Relaxed surfaces of CdBe5Se6 (P-4m2)

Miller indices refer to the conventional cell with roughly a = 3.7 Å, c = 16.4 Å. A slab's termination, or an adsorbate's site, needn't be the most stable one. Unless it was free, the lattice is the bulk crystal's, which may come from another functional.

A (116) slab (30 Be, 6 Cd and 36 Se atoms), relaxed in r2SCAN:
72
Lattice="5.2692 0 0 0 22.7068 0 0 0 24.4852" pbc="T T F"
Se 4.262 9.502 6.834
Se 4.039 5.786 7.353
Se 3.698 14.142 7.39
Cd 4.948 11.903 7.538
Se 3.97 2.158 7.598
Se 3.901 17.66 7.596
Be 5.082 7.668 7.708
Se 3.93 21.264 7.651
Be 5.029 3.985 8.035
Be 4.895 15.815 8.065
Be 4.979 0.355 8.189
Be 4.941 19.448 8.181
Se 1.507 7.671 9.041
Cd 2.802 9.937 8.984
Be 2.77 5.816 9.199
Be 2.72 2.171 9.449
Se 1.427 4.006 9.43
Be 2.658 13.947 9.36
Be 2.642 17.591 9.438
Se 1.387 12.11 9.477
Se 1.307 15.762 9.464
Se 1.352 19.423 9.547
Be 2.682 21.243 9.5
Se 1.38 0.36 9.574
Se 4.069 5.825 11.052
Cd 0.123 8.073 11.231
Se 3.99 13.899 11.238
Se 4.011 2.182 11.332
Be 0.091 4.008 11.286
Be 0.068 12.058 11.318
Be 0.014 15.737 11.315
Se 3.955 17.565 11.304
Be 0.05 0.35 11.417
Se 3.998 10.264 11.355
Be 0.014 19.394 11.374
Se 3.979 21.23 11.37
Se 1.363 3.969 13.13
Be 2.685 13.883 13.068
Se 1.344 15.71 13.115
Be 2.649 17.546 13.111
Se 1.356 0.335 13.247
Be 2.702 2.176 13.168
Be 2.726 10.226 13.199
Se 1.376 12.052 13.153
Se 1.321 19.375 13.181
Be 2.649 21.203 13.17
Cd 2.758 6.161 13.254
Se 1.435 8.408 13.433
Se 4.015 13.874 14.911
Se 3.986 17.517 14.938
Se 4.021 2.124 15.008
Be 0.086 12.063 15.036
Be 0.047 15.697 14.985
Be 0.008 19.349 15.047
Se 3.942 21.178 15.021
Be 0.024 0.286 15.126
Se 4.062 10.227 15.055
Be 0.136 8.417 15.286
Se 4.142 6.562 15.444
Cd 0.168 4.296 15.501
Be 2.344 13.878 16.297
Be 2.307 17.492 16.304
Be 2.261 21.125 16.42
Be 2.394 10.248 16.45
Be 2.448 6.566 16.777
Se 1.296 15.677 16.835
Cd 2.313 2.331 16.947
Se 1.335 12.076 16.887
Se 1.267 19.28 16.889
Se 1.064 0.091 17.096
Se 1.404 8.447 17.132
Se 1.627 4.732 17.651

A (100) slab (15 Be, 3 Cd and 18 Se atoms), relaxed in r2SCAN with the first 12 atoms held:
36
Lattice="3.7259 0 0 0 16.3008 0 0 0 23.6947" pbc="T T F"
Cd 0 0 10.916
Se 1.863 1.824 10.916
Be 0 5.611 10.916
Se 1.863 6.881 10.916
Be 0 10.689 10.916
Se 1.863 11.96 10.916
Be 1.863 3.063 12.779
Se 0 4.34 12.779
Be 1.863 8.15 12.779
Se 0 9.42 12.779
Be 1.863 13.238 12.779
Se 0 14.477 12.779
Se 1.863 2.013 7.021
Se 1.863 6.928 7.149
Se 1.863 11.972 7.127
Cd 0 0.363 7.512
Be 0 5.943 7.684
Be 0 11 7.666
Se 0 14.511 8.917
Be 1.863 3.026 8.982
Be 1.863 8.122 9.028
Be 1.863 13.23 8.973
Se 0 4.312 9.098
Se 0 9.387 9.099
Se 1.863 1.701 14.605
Se 1.863 6.852 14.61
Se 1.863 11.975 14.633
Be 0 5.58 14.671
Be 0 10.688 14.67
Cd 0 16.146 14.89
Be 1.863 3.348 16.005
Be 1.863 8.494 16.017
Be 1.863 13.53 16.169
Se 0 4.346 16.529
Se 0 9.479 16.544
Se 0 14.423 16.879

A (201) slab (30 Be, 6 Cd and 36 Se atoms), relaxed in r2SCAN with the first 27 atoms held:
72
Lattice="3.7259 0 0 0 32.8138 0 0 0 25.2783" pbc="T T F"
Be 1.863 12.94 10.544
Se 0 14.171 10.685
Cd 0 32.391 10.892
Se 1.863 1.389 11.099
Be 1.863 19.027 11.24
Se 0 20.296 11.385
Be 0 5.152 11.529
Se 1.863 6.413 11.673
Be 1.863 24.082 11.817
Se 0 25.343 11.961
Be 0 10.197 12.106
Se 1.863 11.46 12.25
Be 1.863 29.136 12.395
Se 0 30.367 12.536
Cd 0 15.772 12.743
Se 1.863 17.585 12.95
Be 1.863 2.409 13.091
Se 0 3.678 13.236
Be 0 21.348 13.38
Se 1.863 22.609 13.524
Be 1.863 7.463 13.668
Se 0 8.724 13.812
Be 0 26.393 13.956
Se 1.863 27.655 14.101
Be 1.863 12.517 14.246
Se 0 13.748 14.386
Cd 0 31.968 14.594
Se 1.863 2.009 7.257
Cd 0 0.36 7.645
Se 0 20.856 7.587
Se 1.863 6.887 7.926
Be 1.863 19.843 7.956
Se 0 25.814 8.199
Be 0 5.862 8.351
Se 1.863 11.953 8.522
Se 0 30.709 8.48
Be 1.863 24.778 8.623
Be 0 10.906 8.932
Se 1.863 18.029 9.149
Be 1.863 29.759 9.096
Be 1.863 2.826 9.331
Cd 0 16.281 9.332
Se 0 4.07 9.563
Be 0 21.761 9.678
Se 1.863 23.002 9.843
Be 1.863 7.865 9.945
Se 0 9.118 10.134
Be 0 26.764 10.226
Se 1.863 28.072 10.384
Se 1.863 0.974 14.716
Se 0 19.821 15.029
Be 1.863 18.5 15.076
Be 0 4.711 15.271
Se 1.863 5.974 15.333
Be 1.863 23.665 15.575
Se 0 24.92 15.626
Be 0 9.803 15.854
Se 1.863 11.062 15.939
Be 1.863 28.956 16.223
Be 1.863 2.387 16.352
Se 0 30.149 16.433
Be 0 21.295 16.618
Cd 0 15.383 16.671
Se 1.863 17.177 16.758
Be 1.863 7.455 16.927
Se 0 3.303 16.991
Be 0 26.474 17.184
Se 1.863 22.218 17.252
Se 0 8.36 17.558
Be 1.863 12.528 17.604
Se 1.863 27.349 17.815
Se 0 13.316 18.364
